Relaxed surfaces of Sc4Bi2O (I4/mmm)

Miller indices refer to the conventional cell with roughly a = 4.3 Å, c = 15.7 Å. A slab's termination, or an adsorbate's site, needn't be the most stable one. Unless it was free, the lattice is the bulk crystal's, which may come from another functional.

A (001) slab with H added as an adsorbate (4 Bi, 1 H, 2 O and 8 Sc atoms), relaxed in RPBE with the first 10 atoms held:
15
Lattice="4.2769 4.2769 0 -4.2769 4.2769 0 0 0 21.0606" pbc="T T F"
Bi -2.138 2.138 6.805
Bi 2.138 2.138 6.805
Sc 0 0 6.98
Sc 0 4.277 6.98
O 0 0 9.28
Sc 0 2.138 9.28
Sc -2.138 4.277 9.28
O 0 4.277 9.28
Sc 2.138 4.277 9.28
Sc 0 6.415 9.28
Sc 0.001 4.277 11.579
Bi -2.139 2.14 11.697
Bi 2.137 2.136 11.697
Sc 4.273 4.276 12.017
H -4.247 4.293 13.843

A (001) slab with H added as an adsorbate (4 Bi, 1 H, 2 O and 8 Sc atoms), relaxed in RPBE with the first 10 atoms held:
15
Lattice="4.2769 4.2769 0 -4.2769 4.2769 0 0 0 21.0606" pbc="T T F"
Bi -2.138 2.138 6.805
Bi 2.138 2.138 6.805
Sc 0 0 6.98
Sc 0 4.277 6.98
O 0 0 9.28
Sc 0 2.138 9.28
Sc -2.138 4.277 9.28
O 0 4.277 9.28
Sc 2.138 4.277 9.28
Sc 0 6.415 9.28
H 0.004 2.138 11.104
Sc 0.002 0.272 11.6
Sc 0.002 4.005 11.6
Bi -1.843 6.415 11.926
Bi 1.847 6.415 11.919

A (001) slab with OH added as an adsorbate (4 Bi, 1 H, 3 O and 8 Sc atoms), relaxed in RPBE with the first 10 atoms held:
16
Lattice="4.2769 4.2769 0 -4.2769 4.2769 0 0 0 21.0606" pbc="T T F"
Bi -2.138 2.138 6.805
Bi 2.138 2.138 6.805
Sc 0 0 6.98
Sc 0 4.277 6.98
O 0 0 9.28
Sc 0 2.138 9.28
Sc -2.138 4.277 9.28
O 0 4.277 9.28
Sc 2.138 4.277 9.28
Sc 0 6.415 9.28
Sc 0 4.275 11.58
Bi 2.136 2.135 11.707
Bi 2.138 6.412 11.708
Sc 4.266 4.272 12.392
O 4.268 4.27 14.258
H 3.964 4.288 15.171

A (116) slab (24 Bi, 12 O and 48 Sc atoms), relaxed in r2SCAN:
84
Lattice="12.2016 0 0 0 11.9349 0 0 0 27.4223" pbc="T T F"
Bi 8.583 0 7.687
Bi 8.599 5.967 7.683
Sc 8.327 2.989 7.905
Sc 8.327 8.946 7.905
O 0.237 0 8.325
Sc 11.181 1.525 8.54
Sc 11.181 10.41 8.54
Sc 11.17 4.445 8.584
Sc 11.17 7.49 8.584
Bi 1.56 3.093 9.106
Bi 1.56 8.842 9.106
O 9.745 2.987 9.4
O 9.745 8.948 9.4
Sc 6.165 0 9.721
Sc 6.143 5.967 9.725
Sc 1.604 0 9.806
Bi 6.068 2.982 9.881
Bi 6.068 8.953 9.881
Sc 1.74 5.967 10.077
Sc 8.897 1.495 10.671
Sc 8.866 4.47 10.667
Sc 8.866 7.465 10.667
Sc 8.897 10.44 10.671
O 7.464 0 11.271
O 7.442 5.967 11.274
Bi 11.341 5.967 11.316
Bi 11.365 0 11.439
Sc 3.336 2.996 11.503
Sc 3.336 8.939 11.503
Bi 4.004 0 11.935
Sc 12.191 3.019 11.853
Sc 12.191 8.916 11.853
Bi 4.037 5.967 12.036
Sc 6.736 1.481 12.729
Sc 6.722 4.458 12.713
Sc 6.722 7.477 12.713
Sc 6.736 10.454 12.729
Bi 9.407 2.984 13.255
Bi 9.407 8.951 13.255
Sc 1.385 0 13.365
Sc 1.329 5.967 13.384
O 5.635 2.967 13.711
O 5.635 8.968 13.711
Sc 9.941 5.967 14.039
Sc 9.884 0 14.057
Bi 1.863 2.984 14.167
Bi 1.863 8.951 14.167
Sc 4.534 1.481 14.693
Sc 4.547 4.458 14.709
Sc 4.547 7.477 14.709
Sc 4.534 10.454 14.693
Bi 7.233 5.967 15.386
Bi 7.266 0 15.487
Sc 11.28 3.019 15.569
Sc 11.28 8.916 15.569
Sc 7.934 2.996 15.919
Sc 7.934 8.939 15.919
Bi 12.106 0 15.983
O 3.828 5.967 16.148
Bi 12.131 5.967 16.106
O 3.805 0 16.151
Sc 2.373 1.495 16.751
Sc 2.404 4.47 16.755
Sc 2.404 7.465 16.755
Sc 2.373 10.44 16.751
Sc 9.53 5.967 17.345
Bi 5.202 2.982 17.541
Bi 5.202 8.953 17.541
Sc 9.666 0 17.617
Sc 5.105 0 17.701
Sc 5.127 5.967 17.697
O 1.525 2.987 18.022
O 1.525 8.948 18.022
Bi 9.71 3.093 18.316
Bi 9.71 8.842 18.316
Sc 0.1 4.445 18.838
Sc 0.1 7.49 18.838
Sc 0.089 1.525 18.882
Sc 0.089 10.41 18.882
O 11.033 0 19.097
Sc 2.943 2.989 19.517
Sc 2.943 8.946 19.517
Bi 2.687 0 19.736
Bi 2.671 5.967 19.74
